Relaxed structures: Cu(001) on Ti2N(101) (anti-rutile structure)

The metal film is strained to fit the substrate, and the learned potential PET-MAD placed it. DFT then relaxed the substrate's upper half and the film's two nearest planes, with the rest of the film rigid.

The substrate's slab alone (24 N and 48 Ti atoms), relaxed in r2SCAN+rVV10:
72
Lattice="0 4.9249 0 -17.3292 0 0 0 0 27.4389" pbc="T T F"
Ti -15.796 3.407 5.503
Ti -10.02 3.407 5.503
Ti -4.244 3.407 5.503
Ti -12.914 3.975 5.5
Ti -7.138 3.975 5.5
Ti -1.361 3.975 5.5
N -14.656 0.057 5.941
N -8.88 0.057 5.941
N -3.103 0.057 5.941
N -11.767 2.407 5.941
N -5.99 2.407 5.941
N -0.214 2.407 5.941
Ti -16.399 0.906 6.745
Ti -10.623 0.906 6.745
Ti -4.846 0.906 6.745
Ti -13.51 1.556 6.743
Ti -7.734 1.556 6.743
Ti -1.957 1.556 6.743
Ti -11.686 3.438 7.863
Ti -5.91 3.438 7.863
Ti -0.134 3.438 7.863
Ti -14.575 3.948 7.863
Ti -8.798 3.948 7.863
Ti -3.022 3.948 7.863
N -16.274 0.007 8.602
N -10.498 0.007 8.602
N -4.722 0.007 8.602
N -13.387 2.455 8.602
N -7.61 2.455 8.602
N -1.834 2.455 8.602
Ti -12.151 1.001 9.362
Ti -6.374 1.001 9.362
Ti -0.598 1.001 9.362
Ti -15.039 1.462 9.362
Ti -9.263 1.462 9.362
Ti -3.486 1.462 9.362
Ti -13.305 3.443 10.426
Ti -7.529 3.443 10.426
Ti -1.752 3.443 10.426
Ti -16.194 3.942 10.426
Ti -10.417 3.942 10.426
Ti -4.641 3.942 10.426
N -14.975 2.467 11.173
N -9.198 2.467 11.173
N -3.422 2.467 11.173
N -12.087 4.918 11.172
N -6.311 4.918 11.172
N -0.534 4.918 11.172
Ti -13.802 0.957 11.902
Ti -8.026 0.957 11.902
Ti -2.249 0.957 11.902
Ti -16.69 1.504 11.902
Ti -10.914 1.504 11.902
Ti -5.138 1.504 11.902
Ti -14.84 3.352 13.039
Ti -9.064 3.352 13.039
Ti -3.287 3.352 13.039
Ti -11.952 4.034 13.038
Ti -6.175 4.034 13.038
Ti -0.399 4.034 13.038
N -16.598 2.521 13.835
N -10.822 2.521 13.835
N -5.045 2.521 13.835
N -13.71 4.864 13.835
N -7.933 4.864 13.835
N -2.157 4.864 13.835
Ti -15.473 0.929 14.258
Ti -9.696 0.929 14.258
Ti -3.92 0.929 14.258
Ti -12.587 1.533 14.256
Ti -6.811 1.533 14.256
Ti -1.034 1.533 14.256

The strained film alone (56 Cu atoms), relaxed in r2SCAN+rVV10:
56
Lattice="0 4.9249 0 -17.3292 0 0 0 0 27.4389" pbc="T T F"
Cu -15.571 0.556 16.455
Cu -13.095 0.556 16.455
Cu -10.62 0.556 16.455
Cu -8.144 0.556 16.455
Cu -5.668 0.556 16.455
Cu -3.193 0.556 16.455
Cu -0.717 0.556 16.455
Cu -15.571 3.019 16.455
Cu -13.095 3.019 16.455
Cu -10.62 3.019 16.455
Cu -8.144 3.019 16.455
Cu -5.668 3.019 16.455
Cu -3.193 3.019 16.455
Cu -0.717 3.019 16.455
Cu -16.809 1.788 18.241
Cu -14.334 1.788 18.241
Cu -11.858 1.788 18.241
Cu -9.382 1.788 18.241
Cu -6.907 1.788 18.241
Cu -4.431 1.788 18.241
Cu -1.956 1.788 18.241
Cu -16.809 4.25 18.241
Cu -14.334 4.25 18.241
Cu -11.858 4.25 18.241
Cu -9.382 4.25 18.241
Cu -6.907 4.25 18.241
Cu -4.431 4.25 18.241
Cu -1.956 4.25 18.241
Cu -15.572 0.557 20.093
Cu -13.096 0.557 20.093
Cu -10.621 0.557 20.093
Cu -8.145 0.557 20.093
Cu -5.67 0.557 20.093
Cu -3.194 0.557 20.093
Cu -0.718 0.557 20.093
Cu -15.572 3.02 20.093
Cu -13.096 3.02 20.093
Cu -10.621 3.02 20.093
Cu -8.145 3.02 20.093
Cu -5.67 3.02 20.093
Cu -3.194 3.02 20.093
Cu -0.718 3.02 20.093
Cu -16.81 1.789 21.873
Cu -14.334 1.789 21.873
Cu -11.859 1.789 21.873
Cu -9.383 1.789 21.873
Cu -6.907 1.789 21.873
Cu -4.432 1.789 21.873
Cu -1.956 1.789 21.873
Cu -16.81 4.251 21.873
Cu -14.334 4.251 21.873
Cu -11.859 4.251 21.873
Cu -9.383 4.251 21.873
Cu -6.907 4.251 21.873
Cu -4.432 4.251 21.873
Cu -1.956 4.251 21.873
